Relaxed structures from a DFT study of an adlayer of MeCp on Hf/N-terminated HfN(100)

They can include metastable forms and reference structures, such as a clean host or a free molecule. Learned potentials proposed many of the starting structures, and made any amorphous part.

A slab (C30H35Hf60N60), relaxed in rev-vdW-DF2 with the first 60 atoms held:
185
Lattice="13.205 0 0 -6.2141 11.6514 0 0 0 27.5" pbc="T T F"
N 0.01 0 6
Hf 8.166 0.388 6
N 3.117 0.777 6
Hf 11.273 1.165 6
N 6.224 1.554 6
Hf 1.175 1.942 6
N 9.331 2.33 6
Hf 4.282 2.719 6
N -0.767 3.107 6
Hf 7.389 3.495 6
N 2.34 3.884 6
Hf 10.496 4.272 6
N 5.447 4.661 6
Hf 0.398 5.049 6
N 8.554 5.437 6
Hf 3.505 5.826 6
N -1.544 6.214 6
Hf 6.613 6.603 6
N 1.563 6.991 6
Hf -3.485 7.379 6
N 4.671 7.768 6
Hf -0.378 8.156 6
N 7.778 8.544 6
Hf 2.729 8.933 6
N -2.32 9.321 6
Hf 5.836 9.71 6
N 0.787 10.098 6
Hf -4.262 10.486 6
N 3.894 10.875 6
Hf -1.155 11.263 6
Hf 0.01 0 8.265
N 8.166 0.388 8.265
Hf 3.117 0.777 8.265
N 11.273 1.165 8.265
Hf 6.224 1.554 8.265
N 1.175 1.942 8.265
Hf 9.331 2.33 8.265
N 4.282 2.719 8.265
Hf -0.767 3.107 8.265
N 7.389 3.495 8.265
Hf 2.34 3.884 8.265
N 10.496 4.272 8.265
Hf 5.447 4.661 8.265
N 0.398 5.049 8.265
Hf 8.554 5.437 8.265
N 3.505 5.826 8.265
Hf -1.544 6.214 8.265
N 6.613 6.603 8.265
Hf 1.563 6.991 8.265
N -3.485 7.379 8.265
Hf 4.671 7.768 8.265
N -0.378 8.156 8.265
Hf 7.778 8.544 8.265
N 2.729 8.933 8.265
Hf -2.32 9.321 8.265
N 5.836 9.71 8.265
Hf 0.787 10.098 8.265
N -4.262 10.486 8.265
Hf 3.894 10.875 8.265
N -1.155 11.263 8.265
Hf 8.181 0.362 10.53
Hf 11.266 1.14 10.533
Hf 1.163 1.943 10.536
Hf 4.279 2.715 10.464
Hf 7.388 3.506 10.524
Hf 10.502 4.283 10.521
Hf 0.39 5.037 10.511
Hf 3.507 5.819 10.523
Hf 6.624 6.603 10.516
Hf -3.474 7.377 10.536
Hf -0.391 8.158 10.523
Hf 2.737 8.979 10.533
Hf 5.818 9.726 10.534
Hf -4.256 10.47 10.546
Hf -1.153 11.254 10.517
N 3.116 0.773 10.588
N 6.228 1.549 10.593
N 9.329 2.332 10.573
N -0.777 3.098 10.604
N 2.339 3.88 10.59
N 5.446 4.66 10.586
N 8.557 5.441 10.59
N -1.539 6.216 10.6
N 1.567 7 10.586
N 4.668 7.769 10.588
N 7.776 8.541 10.597
N -2.319 9.321 10.605
N 0.776 10.095 10.609
N -6.196 11.647 10.567
N 3.895 10.879 10.653
N 4.28 2.726 12.602
Hf 9.323 2.32 12.698
N 10.454 4.269 12.738
Hf 1.569 6.963 12.707
Hf 4.667 7.78 12.718
N -1.159 11.285 12.742
Hf -6.203 11.639 12.732
N 8.145 0.395 12.792
Hf 3.125 0.803 12.77
N 11.277 1.181 12.763
Hf 6.189 1.58 12.777
N 1.165 1.934 12.83
Hf -0.743 3.137 12.826
N 7.399 3.495 12.818
Hf 2.362 3.865 12.765
Hf 5.426 4.641 12.773
N 0.431 5.041 12.776
Hf 8.531 5.446 12.831
N 3.506 5.837 12.816
Hf -1.511 6.178 12.825
N 6.571 6.581 12.768
N -3.442 7.386 12.773
N -0.365 8.125 12.758
Hf 7.788 8.501 12.793
N 2.72 8.934 12.8
N 5.841 9.695 12.778
Hf 0.771 10.109 12.816
Hf -2.3 9.344 12.863
N -4.254 10.483 12.866
Hf 3.904 10.897 13.295
H 0.464 8.9 14.92
H 9.676 5.918 15.008
H -4.459 8.37 15.04
H 0.038 0.589 15.053
H 10.634 3.935 15.112
H -2.052 8.293 15.079
H 7.191 10.434 15.124
C 4.013 1.508 15.217
C 5.373 1.935 15.19
C 3.194 2.657 15.33
C 5.37 3.358 15.287
C -1.564 4.296 15.297
C 8.637 6.139 15.25
C 8.126 7.498 15.292
C -1.694 9.301 15.34
C -0.265 9.615 15.318
H 3.698 0.47 15.377
H 6.219 1.277 15.417
C 4.035 3.815 15.403
H 6.24 3.994 15.446
H 2.784 5.606 15.392
C 5.182 11.145 15.446
C 10.438 0.545 15.509
H 10.666 1.609 15.523
H 2.117 2.624 15.476
C -1.2 5.677 15.476
H 4.895 8.918 15.546
C 4.457 9.912 15.495
C 6.66 11.306 15.538
H 8.225 0.535 15.611
C 3.075 10.218 15.58
C 2.939 11.627 15.59
C -0.463 3.496 15.655
H 4.521 5.897 15.657
H -1.919 6.47 15.692
H 2.28 9.487 15.665
H -0.481 2.415 15.783
H 8.365 3.287 15.831
C 3.689 5.205 15.862
H 1.511 7.363 15.983
C 0.106 5.685 16.074
C 0.549 4.369 16.156
C 7.93 5.381 16.226
C 7.089 7.516 16.242
H -4.377 10.159 16.267
C -0.01 10.477 16.399
C -2.24 9.979 16.48
H 1.465 4.058 16.647
H 6.537 8.394 16.572
H 7.002 11.408 16.582
C 8.284 3.995 16.678
C 0.806 6.864 16.678
H 0.95 10.865 16.716
C 6.953 6.22 16.788
H 3.524 5.216 16.953
H 0.096 7.635 17.008
C -3.627 9.919 17.029
C -1.215 10.714 17.081
H 9.26 3.989 17.192
H 7.534 3.591 17.372
H -3.881 8.918 17.413
H 1.407 6.551 17.544
H 6.232 5.922 17.55
H -3.742 10.637 17.854
H -1.343 11.377 17.937

A slab (C30H35Hf60N60), relaxed in rev-vdW-DF2 with the first 60 atoms held:
185
Lattice="13.205 0 0 -6.2141 11.6514 0 0 0 27.5" pbc="T T F"
N 0.01 0 6
Hf 8.166 0.388 6
N 3.117 0.777 6
Hf 11.273 1.165 6
N 6.224 1.554 6
Hf 1.175 1.942 6
N 9.331 2.33 6
Hf 4.282 2.719 6
N -0.767 3.107 6
Hf 7.389 3.495 6
N 2.34 3.884 6
Hf 10.496 4.272 6
N 5.447 4.661 6
Hf 0.398 5.049 6
N 8.554 5.437 6
Hf 3.505 5.826 6
N -1.544 6.214 6
Hf 6.613 6.603 6
N 1.563 6.991 6
Hf -3.485 7.379 6
N 4.671 7.768 6
Hf -0.378 8.156 6
N 7.778 8.544 6
Hf 2.729 8.933 6
N -2.32 9.321 6
Hf 5.836 9.71 6
N 0.787 10.098 6
Hf -4.262 10.486 6
N 3.894 10.875 6
Hf -1.155 11.263 6
Hf 0.01 0 8.265
N 8.166 0.388 8.265
Hf 3.117 0.777 8.265
N 11.273 1.165 8.265
Hf 6.224 1.554 8.265
N 1.175 1.942 8.265
Hf 9.331 2.33 8.265
N 4.282 2.719 8.265
Hf -0.767 3.107 8.265
N 7.389 3.495 8.265
Hf 2.34 3.884 8.265
N 10.496 4.272 8.265
Hf 5.447 4.661 8.265
N 0.398 5.049 8.265
Hf 8.554 5.437 8.265
N 3.505 5.826 8.265
Hf -1.544 6.214 8.265
N 6.613 6.603 8.265
Hf 1.563 6.991 8.265
N -3.485 7.379 8.265
Hf 4.671 7.768 8.265
N -0.378 8.156 8.265
Hf 7.778 8.544 8.265
N 2.729 8.933 8.265
Hf -2.32 9.321 8.265
N 5.836 9.71 8.265
Hf 0.787 10.098 8.265
N -4.262 10.486 8.265
Hf 3.894 10.875 8.265
N -1.155 11.263 8.265
Hf 8.16 0.386 10.496
Hf 11.288 1.171 10.537
Hf 1.177 1.954 10.521
Hf 4.278 2.71 10.527
Hf 7.371 3.484 10.547
Hf 10.5 4.27 10.472
Hf 0.406 5.048 10.531
Hf 3.522 5.829 10.521
Hf 6.603 6.594 10.524
Hf -3.502 7.367 10.528
Hf -0.37 8.158 10.526
Hf 2.735 8.941 10.536
Hf 5.848 9.716 10.521
Hf -4.286 10.485 10.515
Hf -1.157 11.267 10.525
N 0.016 0.012 10.592
N 3.107 0.772 10.62
N 6.219 1.543 10.6
N 9.33 2.329 10.597
N -0.762 3.116 10.606
N 2.352 3.892 10.598
N 5.441 4.651 10.621
N 8.545 5.423 10.591
N -1.543 6.213 10.589
N 1.575 6.992 10.582
N 4.679 7.779 10.601
N 7.77 8.534 10.604
N -2.331 9.317 10.577
N 0.783 10.1 10.577
N 3.901 10.884 10.605
N 10.495 4.275 12.629
N 8.181 0.384 12.703
N 6.606 6.547 12.747
Hf 1.569 7.011 12.723
Hf -2.322 9.296 12.698
N -4.259 10.439 12.745
Hf 0.012 0.031 12.836
Hf 3.086 0.757 12.828
N 11.281 1.173 12.85
Hf 6.249 1.505 12.811
N 1.18 2 12.761
Hf 9.345 2.346 12.769
N 4.291 2.658 12.753
Hf -0.786 3.137 12.8
Hf 2.345 3.914 12.83
N 0.42 5.067 12.829
Hf 8.578 5.4 12.759
N 3.522 5.874 12.761
Hf -1.56 6.192 12.781
N -3.5 7.373 12.823
Hf 4.693 7.803 12.823
Hf 7.762 8.517 12.842
N 2.743 8.942 12.834
N 5.849 9.761 12.756
Hf 0.787 10.098 12.798
Hf 3.876 10.895 12.761
N -1.211 11.245 12.77
N 7.369 3.471 12.854
Hf 5.427 4.641 12.852
N -0.385 8.15 12.852
H 2.767 2.952 15.002
H 7.638 6.97 14.995
H 7.438 10.7 14.97
C 0.835 0.071 15.119
C 3.199 3.959 15.133
H 5.047 7.077 15.059
H 5.364 3.317 15.22
C 5.665 7.979 15.227
C 6.596 0.662 15.302
C 10.51 3.23 15.347
C -1.486 3.974 15.328
C 7.123 7.897 15.255
C 0.299 10.871 15.296
H -3.203 11.123 15.267
C 2.255 0.25 15.425
C 4.636 4.124 15.351
C 9.425 4.149 15.376
C -1.818 5.37 15.37
C 9.966 5.457 15.388
H 0.086 6.423 15.399
H 2.649 8.446 15.397
H -0.629 10.299 15.354
H 5.734 1.316 15.469
H 10.446 2.147 15.452
H -0.494 3.563 15.544
H 8.37 3.907 15.49
C 7.935 0.985 15.631
H 9.419 6.377 15.583
C 1.575 10.342 15.587
H -1.33 7.463 15.694
C 2.469 11.449 15.744
H 8.301 1.986 15.833
H 0.913 8.316 15.772
C -0.907 6.461 15.87
H -3.477 8.813 15.948
C 0.13 0.975 15.957
H 12.25 1.053 16.018
C 2.557 4.923 15.95
C 1.819 8.909 15.953
H 3.517 11.378 16.046
H 1.48 5.028 16.063
C 5.307 8.929 16.21
C 4.806 5.129 16.335
C 7.589 8.75 16.293
C 2.352 1.197 16.47
H 6.964 5.21 16.489
H 4.297 9.225 16.476
C 3.531 5.662 16.638
C 1.048 1.689 16.733
C -4.204 8.863 16.779
C 6.473 9.407 16.837
H 4.417 0.891 17.026
H -0.744 6.363 16.959
H 2.056 8.818 17.026
C 6.066 5.427 17.084
H 3.852 2.57 17.241
C 3.554 1.511 17.303
H 3.349 6.489 17.325
H -4.036 9.807 17.315
H 6.119 6.476 17.41
H 0.811 2.465 17.462
H -3.957 8.035 17.468
H 6.515 10.187 17.599
H 6.116 4.794 17.987
H 3.33 1.305 18.362

A slab (C30H35Hf60N60), relaxed in rev-vdW-DF2 with the first 60 atoms held:
185
Lattice="13.205 0 0 -6.2141 11.6514 0 0 0 27.5" pbc="T T F"
N 0.01 0 6
Hf 8.166 0.388 6
N 3.117 0.777 6
Hf 11.273 1.165 6
N 6.224 1.554 6
Hf 1.175 1.942 6
N 9.331 2.33 6
Hf 4.282 2.719 6
N -0.767 3.107 6
Hf 7.389 3.495 6
N 2.34 3.884 6
Hf 10.496 4.272 6
N 5.447 4.661 6
Hf 0.398 5.049 6
N 8.554 5.437 6
Hf 3.505 5.826 6
N -1.544 6.214 6
Hf 6.613 6.603 6
N 1.563 6.991 6
Hf -3.485 7.379 6
N 4.671 7.768 6
Hf -0.378 8.156 6
N 7.778 8.544 6
Hf 2.729 8.933 6
N -2.32 9.321 6
Hf 5.836 9.71 6
N 0.787 10.098 6
Hf -4.262 10.486 6
N 3.894 10.875 6
Hf -1.155 11.263 6
Hf 0.01 0 8.265
N 8.166 0.388 8.265
Hf 3.117 0.777 8.265
N 11.273 1.165 8.265
Hf 6.224 1.554 8.265
N 1.175 1.942 8.265
Hf 9.331 2.33 8.265
N 4.282 2.719 8.265
Hf -0.767 3.107 8.265
N 7.389 3.495 8.265
Hf 2.34 3.884 8.265
N 10.496 4.272 8.265
Hf 5.447 4.661 8.265
N 0.398 5.049 8.265
Hf 8.554 5.437 8.265
N 3.505 5.826 8.265
Hf -1.544 6.214 8.265
N 6.613 6.603 8.265
Hf 1.563 6.991 8.265
N -3.485 7.379 8.265
Hf 4.671 7.768 8.265
N -0.378 8.156 8.265
Hf 7.778 8.544 8.265
N 2.729 8.933 8.265
Hf -2.32 9.321 8.265
N 5.836 9.71 8.265
Hf 0.787 10.098 8.265
N -4.262 10.486 8.265
Hf 3.894 10.875 8.265
N -1.155 11.263 8.265
Hf 8.162 0.374 10.526
Hf 11.276 1.167 10.463
Hf 1.182 1.944 10.54
Hf 4.295 2.75 10.534
Hf 7.366 3.513 10.528
Hf 10.506 4.28 10.52
Hf 0.39 5.065 10.541
Hf 3.526 5.81 10.533
Hf 6.604 6.569 10.527
Hf -3.465 7.379 10.528
Hf -0.392 8.155 10.534
Hf 2.714 8.937 10.518
Hf 5.84 9.717 10.518
Hf -4.256 10.49 10.506
Hf -1.155 11.246 10.531
N 0.011 0.004 10.586
N 3.127 0.784 10.61
N 6.223 1.549 10.583
N 9.325 2.333 10.601
N -0.764 3.107 10.586
N 2.333 3.89 10.576
N 5.449 4.662 10.646
N 8.563 5.437 10.592
N -1.543 6.212 10.595
N 1.567 6.993 10.599
N 4.672 7.772 10.583
N 7.777 8.536 10.597
N -2.323 9.32 10.575
N 0.782 10.091 10.595
N 3.896 10.875 10.583
N 11.267 1.153 12.593
Hf 6.225 1.569 12.713
Hf 2.351 3.895 12.738
Hf 8.556 5.426 12.741
Hf 4.681 7.759 12.713
Hf 7.795 8.578 12.741
N -4.296 10.511 12.747
Hf 13.186 0.022 12.775
N 8.152 0.388 12.815
Hf 3.102 0.742 12.783
Hf 9.366 2.299 12.769
N 4.284 2.716 12.779
Hf -0.772 3.085 12.767
N 7.404 3.487 12.791
N 10.492 4.249 12.774
N 0.402 5.049 12.839
N 3.504 5.841 12.771
N 6.625 6.609 12.777
Hf 1.556 7.036 12.785
N -3.5 7.371 12.804
N -0.412 8.146 12.768
N 2.77 8.951 12.776
Hf -2.347 9.33 12.813
N 5.845 9.697 12.794
Hf 3.909 10.891 12.775
N -1.136 11.27 12.797
N 1.19 1.946 12.85
Hf -1.559 6.176 12.902
Hf 0.805 10.097 12.854
Hf 5.451 4.674 13.298
H 0.582 7.234 15.002
H -0.341 9.713 14.977
H 2.421 3.351 15.118
H 2.198 5.159 15.094
H -1.611 7.216 15.146
C 10.396 1.928 15.232
C 11.812 2.037 15.225
C -2.746 9.644 15.226
C 10.073 0.54 15.286
C 12.354 0.726 15.264
C -1.816 6.145 15.309
C 0.685 9.469 15.267
C 5.062 11.44 15.339
H 9.084 0.115 15.434
H 0.196 0.482 15.441
H 9.722 2.77 15.421
H -0.845 2.972 15.405
C 1.16 8.097 15.356
H -1.909 8.954 15.383
H 6.033 9.496 15.354
C 5.226 3.497 15.535
C 4.226 4.514 15.465
C 4.909 5.772 15.478
H 9.137 6.271 15.501
H 4.425 6.748 15.525
H 4.245 9.436 15.483
C -2.607 11.049 15.546
H -1.671 11.606 15.506
H 5.034 2.426 15.567
H 7.452 3.607 15.638
C 6.495 4.119 15.602
C 2.749 4.321 15.556
C 6.303 5.517 15.569
H 7.078 6.277 15.612
C -4.051 9.262 15.695
C 10.066 5.789 15.812
H 8.798 8.235 15.768
C 5.149 9.999 15.767
H 6.978 0.61 15.917
H 0.194 5.531 16.146
C -0.89 5.437 16.17
C -3.778 11.492 16.178
C 1.291 10.195 16.34
C -4.668 10.38 16.252
H 1.464 1.795 16.395
C 2.08 8.042 16.412
H 2.392 4.266 16.6
H 7.568 10.391 16.746
H 2.602 7.153 16.765
C 0.906 11.577 16.776
C 2.239 1.162 16.858
H 3.176 1.737 16.883
C 10.197 4.893 16.868
H 5.207 9.938 16.868
C 2.167 9.328 17.002
C -1.605 4.674 17.071
H -0.047 11.561 17.332
H 7.879 0.374 17.435
H 8.957 3.233 17.546
H 8.174 4.829 17.64
C 9.133 4.306 17.745
H -1.186 4.013 17.831
H 2.799 9.597 17.849
H 1.922 1.005 17.902
H 9.436 4.375 18.802

A slab (C36H42Hf60N60), relaxed in rev-vdW-DF2 with the first 60 atoms held:
198
Lattice="13.205 0 0 -6.2141 11.6514 0 0 0 27.5" pbc="T T F"
N 0.01 0 6
Hf 8.166 0.388 6
N 3.117 0.777 6
Hf 11.273 1.165 6
N 6.224 1.554 6
Hf 1.175 1.942 6
N 9.331 2.33 6
Hf 4.282 2.719 6
N -0.767 3.107 6
Hf 7.389 3.495 6
N 2.34 3.884 6
Hf 10.496 4.272 6
N 5.447 4.661 6
Hf 0.398 5.049 6
N 8.554 5.437 6
Hf 3.505 5.826 6
N -1.544 6.214 6
Hf 6.613 6.603 6
N 1.563 6.991 6
Hf -3.485 7.379 6
N 4.671 7.768 6
Hf -0.378 8.156 6
N 7.778 8.544 6
Hf 2.729 8.933 6
N -2.32 9.321 6
Hf 5.836 9.71 6
N 0.787 10.098 6
Hf -4.262 10.486 6
N 3.894 10.875 6
Hf -1.155 11.263 6
Hf 0.01 0 8.265
N 8.166 0.388 8.265
Hf 3.117 0.777 8.265
N 11.273 1.165 8.265
Hf 6.224 1.554 8.265
N 1.175 1.942 8.265
Hf 9.331 2.33 8.265
N 4.282 2.719 8.265
Hf -0.767 3.107 8.265
N 7.389 3.495 8.265
Hf 2.34 3.884 8.265
N 10.496 4.272 8.265
Hf 5.447 4.661 8.265
N 0.398 5.049 8.265
Hf 8.554 5.437 8.265
N 3.505 5.826 8.265
Hf -1.544 6.214 8.265
N 6.613 6.603 8.265
Hf 1.563 6.991 8.265
N -3.485 7.379 8.265
Hf 4.671 7.768 8.265
N -0.378 8.156 8.265
Hf 7.778 8.544 8.265
N 2.729 8.933 8.265
Hf -2.32 9.321 8.265
N 5.836 9.71 8.265
Hf 0.787 10.098 8.265
N -4.262 10.486 8.265
Hf 3.894 10.875 8.265
N -1.155 11.263 8.265
Hf 8.165 0.397 10.508
Hf 11.28 1.175 10.528
Hf 1.188 1.943 10.512
Hf 4.272 2.7 10.523
Hf 7.381 3.479 10.523
Hf 10.495 4.281 10.508
Hf 0.405 5.059 10.528
Hf 3.518 5.827 10.512
Hf 6.602 6.584 10.523
Hf -3.494 7.363 10.523
Hf -0.38 8.165 10.508
Hf 2.735 8.943 10.528
Hf 5.848 9.71 10.512
Hf -4.272 10.467 10.523
Hf -1.163 11.246 10.523
N 0.017 0.004 10.61
N 3.106 0.755 10.599
N 6.216 1.538 10.623
N 9.334 2.34 10.58
N -0.758 3.119 10.586
N 2.348 3.887 10.61
N 5.436 4.639 10.599
N 8.546 5.422 10.623
N -1.54 6.224 10.58
N 1.572 7.002 10.585
N 4.678 7.771 10.61
N 7.766 8.523 10.6
N -2.329 9.306 10.624
N 0.79 10.108 10.58
N 3.902 10.886 10.585
N 8.198 0.415 12.747
N 1.173 1.991 12.731
Hf -0.766 3.129 12.72
N 10.529 4.299 12.747
N 3.504 5.875 12.731
Hf 1.564 7.012 12.719
N -0.346 8.183 12.747
N 5.834 9.759 12.73
Hf 3.894 10.896 12.72
Hf 0.025 0.017 12.844
Hf 3.091 0.738 12.828
N 11.291 1.18 12.845
Hf 6.22 1.51 12.805
Hf 9.354 2.343 12.84
N 4.264 2.648 12.764
N 7.347 3.465 12.779
Hf 2.355 3.9 12.844
Hf 5.421 4.622 12.828
N 0.417 5.064 12.845
Hf 8.55 5.394 12.806
Hf -1.521 6.227 12.841
N 6.594 6.532 12.765
N -3.528 7.348 12.779
Hf 4.684 7.784 12.844
Hf 7.75 8.506 12.829
N 2.747 8.948 12.844
Hf -2.325 9.278 12.806
Hf 0.809 10.111 12.841
N -4.281 10.416 12.765
N -1.197 11.232 12.78
H 2.663 1.683 14.98
H 8.438 2.025 15.04
H 4.994 5.566 14.981
H -2.434 5.906 15.04
H 7.312 9.45 14.981
H -0.097 9.781 15.045
C 2.198 0.692 15.113
H 0.062 1.427 15.142
C 9.163 2.856 15.141
C 4.531 4.573 15.114
H 2.394 5.305 15.142
C -1.71 6.738 15.142
C 6.845 8.459 15.115
H 4.71 9.196 15.137
C 0.625 10.615 15.144
H 5.354 0.686 15.231
H 7.685 4.583 15.234
H -3.198 8.457 15.23
C 0.746 0.581 15.286
C 3.079 4.461 15.288
C 5.393 8.35 15.284
C 6.34 0.287 15.489
C 8.67 4.181 15.489
C -2.211 8.06 15.487
H 10.881 1.706 16.017
C 10.312 2.635 15.976
C 5.114 3.624 15.988
H 0.009 5.596 16.027
C -0.564 6.522 15.983
C 7.423 7.511 15.995
H 2.345 9.473 16.026
C 1.773 10.401 15.982
C -3.435 11.393 15.987
H 6.182 3.465 16.116
H 8.491 7.349 16.127
H -2.366 11.232 16.116
H 0.692 3.408 16.317
C 2.852 3.501 16.305
H 2.999 7.298 16.304
C 5.16 7.392 16.303
H 5.348 11.18 16.314
C -5.696 11.271 16.303
C 7.161 0.804 16.495
C 9.494 4.691 16.495
C -1.393 8.575 16.497
C 4.098 2.948 16.675
C 6.403 6.838 16.679
C -4.452 10.716 16.673
C 10.507 3.742 16.807
C -0.377 7.63 16.814
C 1.964 11.51 16.81
H 7.049 1.768 16.988
C 1.55 3.232 16.983
H 9.387 5.656 16.991
C 3.855 7.124 16.974
H -1.506 9.54 16.99
C 6.206 11.003 16.98
H 4.235 2.129 17.383
H 1.486 2.2 17.359
H 6.535 6.021 17.389
H 3.789 6.093 17.351
H -4.316 9.898 17.381
H 6.141 9.971 17.355
H 12.302 0.028 17.845
H 1.431 3.909 17.847
H 3.73 7.802 17.837
H 9.775 0.886 17.861
C -1.726 3.858 17.939
H -1.108 4.766 17.872
H 1.207 8.664 17.878
C 2.934 11.637 17.943
H -1.06 2.986 17.987
H 1.257 6.884 18.006
C 0.589 7.755 17.95
H 3.592 10.76 18.008
H 8.604 0.065 18.899
H 10.937 3.913 18.899
H 0.044 7.816 18.907

A slab (C36H42Hf60N60), relaxed in rev-vdW-DF2 with the first 60 atoms held:
198
Lattice="13.205 0 0 -6.2141 11.6514 0 0 0 27.5" pbc="T T F"
N 0.01 0 6
Hf 8.166 0.388 6
N 3.117 0.777 6
Hf 11.273 1.165 6
N 6.224 1.554 6
Hf 1.175 1.942 6
N 9.331 2.33 6
Hf 4.282 2.719 6
N -0.767 3.107 6
Hf 7.389 3.495 6
N 2.34 3.884 6
Hf 10.496 4.272 6
N 5.447 4.661 6
Hf 0.398 5.049 6
N 8.554 5.437 6
Hf 3.505 5.826 6
N -1.544 6.214 6
Hf 6.613 6.603 6
N 1.563 6.991 6
Hf -3.485 7.379 6
N 4.671 7.768 6
Hf -0.378 8.156 6
N 7.778 8.544 6
Hf 2.729 8.933 6
N -2.32 9.321 6
Hf 5.836 9.71 6
N 0.787 10.098 6
Hf -4.262 10.486 6
N 3.894 10.875 6
Hf -1.155 11.263 6
Hf 0.01 0 8.265
N 8.166 0.388 8.265
Hf 3.117 0.777 8.265
N 11.273 1.165 8.265
Hf 6.224 1.554 8.265
N 1.175 1.942 8.265
Hf 9.331 2.33 8.265
N 4.282 2.719 8.265
Hf -0.767 3.107 8.265
N 7.389 3.495 8.265
Hf 2.34 3.884 8.265
N 10.496 4.272 8.265
Hf 5.447 4.661 8.265
N 0.398 5.049 8.265
Hf 8.554 5.437 8.265
N 3.505 5.826 8.265
Hf -1.544 6.214 8.265
N 6.613 6.603 8.265
Hf 1.563 6.991 8.265
N -3.485 7.379 8.265
Hf 4.671 7.768 8.265
N -0.378 8.156 8.265
Hf 7.778 8.544 8.265
N 2.729 8.933 8.265
Hf -2.32 9.321 8.265
N 5.836 9.71 8.265
Hf 0.787 10.098 8.265
N -4.262 10.486 8.265
Hf 3.894 10.875 8.265
N -1.155 11.263 8.265
Hf 8.162 0.388 10.528
Hf 11.272 1.169 10.523
Hf 1.174 1.942 10.52
Hf 4.3 2.728 10.533
Hf 7.375 3.508 10.536
Hf 10.487 4.286 10.514
Hf 0.4 5.052 10.463
Hf 3.516 5.82 10.525
Hf 6.612 6.573 10.539
Hf -3.485 7.376 10.531
Hf -0.387 8.179 10.536
Hf 2.717 8.946 10.533
Hf 5.829 9.706 10.471
Hf -4.252 10.468 10.512
Hf -1.143 11.243 10.52
N 3.122 0.772 10.587
N 6.227 1.547 10.614
N 9.327 2.338 10.607
N -0.771 3.113 10.582
N 2.345 3.88 10.606
N 5.441 4.659 10.604
N 8.556 5.437 10.599
N -1.539 6.223 10.608
N 1.562 6.997 10.623
N 4.667 7.766 10.605
N 7.771 8.533 10.598
N -2.324 9.317 10.607
N 0.791 10.104 10.627
N 3.893 10.879 10.598
N -6.201 11.647 10.593
N 0.399 5.048 12.578
N 5.841 9.721 12.614
Hf 3.105 0.766 12.719
N 10.515 4.282 12.742
N -1.182 11.24 12.728
N 8.214 0.404 12.778
N 11.28 1.19 12.822
Hf 6.241 1.536 12.846
N 1.175 1.903 12.81
Hf 9.351 2.352 12.768
N 4.269 2.686 12.81
Hf -0.733 3.122 12.773
N 7.378 3.483 12.793
Hf 2.308 3.894 12.802
N 3.505 5.848 12.789
Hf -1.51 6.188 12.796
N 6.605 6.593 12.824
Hf 1.55 6.965 12.797
N -3.48 7.375 12.812
Hf 4.677 7.791 12.786
N -0.382 8.178 12.831
Hf 7.735 8.559 12.755
N 2.713 8.933 12.827
N -4.277 10.488 12.761
Hf 3.924 10.871 12.795
Hf 6.98 11.631 12.77
Hf 5.39 4.652 12.912
Hf 8.574 5.45 12.892
Hf -2.332 9.317 12.919
Hf 0.804 10.136 12.892
H -3.767 9.005 14.911
H 5.137 0.768 14.988
H 6.167 3.878 15.048
H 7.513 5.265 15.044
H 8.595 2.837 15.142
C 6.206 0.614 15.179
C 0.881 3.817 15.174
C -0.515 4.083 15.169
C 1.562 5.064 15.175
C -0.694 5.502 15.215
H 1.78 7.949 15.151
C 5.053 8.852 15.224
H 1.348 2.845 15.329
C 5.222 4.375 15.329
C 8.582 5.106 15.252
C 0.593 6.1 15.253
C 6.471 8.846 15.32
C -2.86 9.515 15.285
H -0.211 10.061 15.333
C 4.625 10.216 15.251
H 2.619 0.034 15.363
H -1.323 3.384 15.387
H 2.624 5.212 15.363
H 4.41 7.976 15.387
C 6.911 10.193 15.424
H 3.602 10.564 15.432
C 0.501 10.898 15.36
C 5.774 11.039 15.425
H 11.128 1.368 15.518
H -1.648 5.967 15.495
H 7.1 7.968 15.489
C 9.03 3.754 15.552
H -0.301 1.327 15.74
C 0.947 7.474 15.714
H 0.092 8.156 15.698
H -5.284 10.5 15.689
H 3.966 2.543 15.778
C -3.006 10.874 15.816
C 11.963 0.792 15.941
H 6.039 6.393 15.923
C 6.951 1.46 16.023
C 4.234 3.568 16.036
C 5.31 5.608 16.084
H 6.759 2.512 16.209
C 9.152 5.934 16.29
H -1.996 7.719 16.334
C -2.163 8.792 16.331
H 8.959 6.999 16.427
C 1.51 10.986 16.376
C 7.917 0.691 16.688
C 9.866 3.805 16.657
H 1.314 7.406 16.75
H 2.644 9.124 16.7
H 11.833 0.781 17.038
C -2.362 10.963 17.04
H 10.366 2.958 17.129
C 3.725 4.297 17.101
C 9.945 5.156 17.124
C 4.381 5.575 17.108
C 2.111 9.916 17.238
C -1.84 9.663 17.349
H 8.639 1.069 17.413
H 3.279 1.287 17.671
H 5.009 0.949 17.842
H 2.107 3.009 17.757
H 4.187 6.376 17.824
H 1.319 9.431 17.833
C 4.003 0.505 17.923
H 2.827 10.365 17.941
C 2.641 3.919 18.064
H -1.364 5.58 18.079
H 1.888 4.721 18.15
C -2.448 5.619 18.294
H -1.292 9.418 18.26
H -2.698 6.654 18.569
H 3.851 0.229 18.979
H 3.044 3.744 19.075
H -2.62 4.982 19.175
